Relaxed surfaces of BiSbCu2S4 (P21/m)

Miller indices refer to the conventional cell with roughly a = 6.1 Å, b = 3.8 Å, c = 14.4 Å, beta = 90.2°. A slab's termination, or an adsorbate's site, needn't be the most stable one. Unless it was free, the lattice is the bulk crystal's, which may come from another functional.

A (001) slab (2 Bi, 4 Cu, 8 S and 2 Sb atoms), relaxed in r2SCAN+D4 with the first 8 atoms held:
16
Lattice="3.8322 0 0 0 6.1105 0 0 0 26.8295" pbc="T T F"
Bi 0.958 1.407 10.77
S 0.958 3.906 11.305
Cu 2.874 4.607 12.39
S 2.874 0.765 12.487
S 2.874 3.82 14.53
Cu 2.874 1.544 14.624
S 0.958 0.77 15.659
Sb 0.958 4.483 16.146
S 0.958 5.235 7.08
Cu 0.958 1.245 7.705
S 2.874 2.198 8.272
Bi 2.874 4.709 8.806
Sb 2.874 1.707 18.096
S 2.874 5.45 18.7
Cu 0.958 4.419 19.011
S 0.958 2.302 19.686

A (001) slab (2 Bi, 4 Cu, 8 S and 2 Sb atoms), relaxed in r2SCAN+D4:
16
Lattice="3.8322 0 0 0 6.1105 0 0 0 27.036" pbc="T T F"
Sb 2.874 1.578 7.327
S 2.874 5.363 7.74
Cu 0.958 4.642 8.74
S 0.958 2.373 8.842
S 0.958 5.365 10.901
Cu 0.958 1.528 10.952
S 2.874 2.227 12.047
Bi 2.874 4.716 12.613
Bi 0.958 1.394 14.423
S 0.958 3.884 14.989
S 2.874 0.746 16.135
Cu 2.874 4.582 16.084
S 2.874 3.737 18.194
Cu 2.874 1.469 18.296
S 0.958 0.747 19.296
Sb 0.958 4.532 19.709

A (013) slab (8 Bi, 16 Cu, 32 S and 8 Sb atoms), relaxed in r2SCAN+D4:
64
Lattice="6.1105 0 0 0.0394 18.4363 0 0 0 24.8977" pbc="T T F"
S 0.865 7.655 7.126
S 2.233 16.706 7.276
Bi 1.347 5.272 7.635
Sb 1.717 14.427 7.733
S 2.079 1.944 7.877
Cu 4.939 7.342 7.904
Cu 4.322 16.45 7.923
S 3.898 5.38 7.973
S 0.853 11.184 8.035
S 5.382 14.522 8.013
Bi 4.479 2.465 8.31
Sb 4.665 11.602 8.566
S 5.334 18.308 8.615
Cu 1.562 9.071 8.735
Cu 1.495 18.3 8.707
S 3.843 9.07 8.79
Cu 4.61 5.017 10.122
Cu 4.615 14.141 10.139
S 0.775 5.068 10.241
S 2.33 14.18 10.264
Bi 1.39 2.506 10.607
Sb 1.7 11.701 10.58
S 0.764 8.685 10.872
S 2.225 17.884 10.867
S 3.957 2.901 10.985
S 5.354 12.099 11.051
Bi 4.753 18.235 11.189
Sb 4.449 8.937 11.265
Cu 1.599 6.679 11.615
S 5.34 15.712 11.629
Cu 1.49 15.832 11.571
S 3.867 6.525 11.667
S 2.283 11.912 13.231
Cu 4.66 2.604 13.327
S 0.81 2.724 13.269
Cu 4.55 11.757 13.282
Sb 1.7 9.499 13.632
Bi 1.396 0.201 13.709
S 0.795 6.337 13.847
S 2.193 15.535 13.913
S 3.925 0.552 14.031
S 5.386 9.751 14.026
Sb 4.45 6.736 14.318
Bi 4.76 15.931 14.291
S 3.82 4.256 14.634
S 5.375 13.368 14.657
Cu 1.535 4.296 14.759
Cu 1.54 13.419 14.776
S 2.307 9.366 16.108
Cu 4.655 0.136 16.19
Cu 4.588 9.365 16.163
S 0.816 0.128 16.282
Sb 1.484 6.834 16.332
Bi 1.671 15.971 16.588
S 0.768 3.915 16.885
S 5.297 7.252 16.863
S 2.251 13.056 16.925
Cu 1.827 1.986 16.975
Cu 1.21 11.094 16.994
S 4.07 16.492 17.021
Sb 4.433 4.009 17.164
Bi 4.803 13.164 17.263
S 3.917 1.73 17.622
S 5.285 10.781 17.771

A (015) slab (10 Bi, 20 Cu, 40 S and 10 Sb atoms), relaxed in r2SCAN+D4:
80
Lattice="6.1105 0 0 0.0394 23.9764 0 0 0 24.8351" pbc="T T F"
S 0.796 11.761 7.151
S 2.132 23.894 7.153
S 5.254 21.664 7.418
S 3.888 9.594 7.673
Bi 4.481 0.234 7.78
Bi 1.339 3.184 7.903
S 0.855 5.621 7.869
Sb 4.709 12.048 7.951
Sb 1.74 15.001 8.033
Cu 1.287 21.985 7.953
S 2.25 17.327 8.067
Cu 1.726 10.007 8.156
S 3.885 3.154 8.291
S 5.408 14.985 8.298
Cu 4.954 5.067 8.56
Cu 4.319 16.854 8.636
S 2.18 20.7 9.539
S 0.759 8.726 9.699
Cu 1.543 6.518 9.809
S 3.817 6.492 9.839
S 5.358 18.454 9.766
Cu 1.508 18.473 9.864
Bi 4.71 21.008 9.879
Sb 4.422 8.945 10.012
Bi 1.43 23.878 10.179
Cu 4.62 2.407 10.332
Sb 1.714 11.828 10.275
Cu 4.61 14.301 10.338
S 0.779 2.459 10.443
S 3.98 0.119 10.513
S 2.339 14.294 10.503
S 5.337 12.056 10.577
S 0.782 5.79 11.853
S 2.225 17.745 11.934
S 5.346 15.464 12.131
S 3.863 3.55 12.153
Cu 1.582 3.656 12.199
Cu 1.5 15.584 12.162
Bi 4.743 18.06 12.332
Sb 4.511 6.088 12.359
Sb 1.639 8.7 12.476
Bi 1.446 20.706 12.503
Cu 4.568 11.133 12.637
S 2.287 11.238 12.682
Cu 4.69 23.181 12.673
S 0.844 23.301 12.705
S 3.965 21.02 12.901
S 5.367 8.999 12.982
S 3.811 0.495 14.332
S 0.813 2.733 14.258
S 2.17 14.669 14.322
S 5.371 12.33 14.392
Cu 1.54 0.488 14.497
Cu 1.529 12.381 14.503
Sb 4.436 2.961 14.56
Bi 4.759 14.887 14.656
Sb 1.727 5.844 14.823
S 2.332 8.296 14.996
Cu 4.607 8.271 15.026
Bi 1.479 17.757 14.956
Cu 4.681 20.292 14.971
S 5.391 6.063 15.136
S 0.832 20.311 15.069
S 4.009 18.065 15.296
Cu 1.87 21.911 16.199
Cu 1.196 9.721 16.275
S 2.265 11.635 16.544
S 0.781 23.781 16.537
Cu 4.424 4.782 16.679
S 3.939 21.438 16.768
Sb 4.449 23.764 16.802
Sb 1.441 2.741 16.884
Bi 4.811 11.605 16.932
Cu 4.902 16.78 16.882
S 5.295 9.168 16.966
Bi 1.669 14.555 17.055
S 2.261 5.194 17.162
S 0.935 17.101 17.417
S 5.353 3.028 17.684
S 4.057 14.871 17.682

A (012) slab (8 Bi, 16 Cu, 32 S and 8 Sb atoms), relaxed in r2SCAN+D4:
64
Lattice="6.1105 0 0 0.0394 16.3238 0 0 0 27.6228" pbc="T T F"
S 0.862 6.595 7.241
S 0.832 10.23 7.441
Cu 4.927 6.454 8.048
Sb 4.659 10.614 7.971
Bi 1.356 4.309 8.078
S 3.901 4.504 8.415
Cu 1.52 8.3 8.557
S 3.806 8.284 8.625
S 2.223 13.631 8.916
S 2.096 1.049 8.967
Bi 4.48 1.7 9.292
Cu 4.28 13.613 9.709
Sb 1.749 11.428 9.751
Cu 1.526 15.433 10.119
S 5.359 15.519 10.068
S 5.334 11.715 10.216
Cu 4.599 4.546 10.607
S 0.768 4.56 10.659
S 0.74 8.313 10.744
Sb 4.436 8.603 11.126
Bi 1.386 2.125 11.533
S 3.949 2.612 11.826
S 3.795 6.283 11.842
Cu 1.519 6.4 11.771
S 2.225 15.503 12.337
Cu 4.53 11.661 12.415
S 2.268 11.828 12.446
Bi 4.749 15.907 12.621
Sb 1.652 9.53 13.241
S 5.321 13.51 13.498
Cu 1.472 13.659 13.506
S 5.375 9.913 13.659
S 0.774 6.411 13.964
Cu 4.678 2.665 14.117
S 0.828 2.814 14.125
Sb 4.498 6.794 14.382
Bi 1.401 0.417 15.002
S 3.882 4.496 15.176
Cu 1.62 4.662 15.208
S 3.925 0.821 15.285
S 2.355 10.041 15.781
S 2.201 13.712 15.797
Cu 4.631 9.924 15.851
Bi 4.763 14.199 16.09
Sb 1.713 7.721 16.497
S 5.41 8.011 16.879
Cu 1.551 11.778 17.016
S 5.381 11.764 16.964
S 0.816 4.608 17.407
Cu 4.624 0.891 17.504
S 0.791 0.805 17.555
Cu 1.87 2.71 17.914
Sb 4.401 4.895 17.872
Bi 1.67 14.624 18.331
S 3.927 2.693 18.707
S 4.053 15.275 18.656
S 2.344 8.04 18.997
Cu 4.63 8.023 19.065
S 2.248 11.82 19.208
Bi 4.793 12.015 19.544
Cu 1.223 9.869 19.575
Sb 1.491 5.71 19.652
S 5.318 6.094 20.182
S 5.288 9.729 20.382
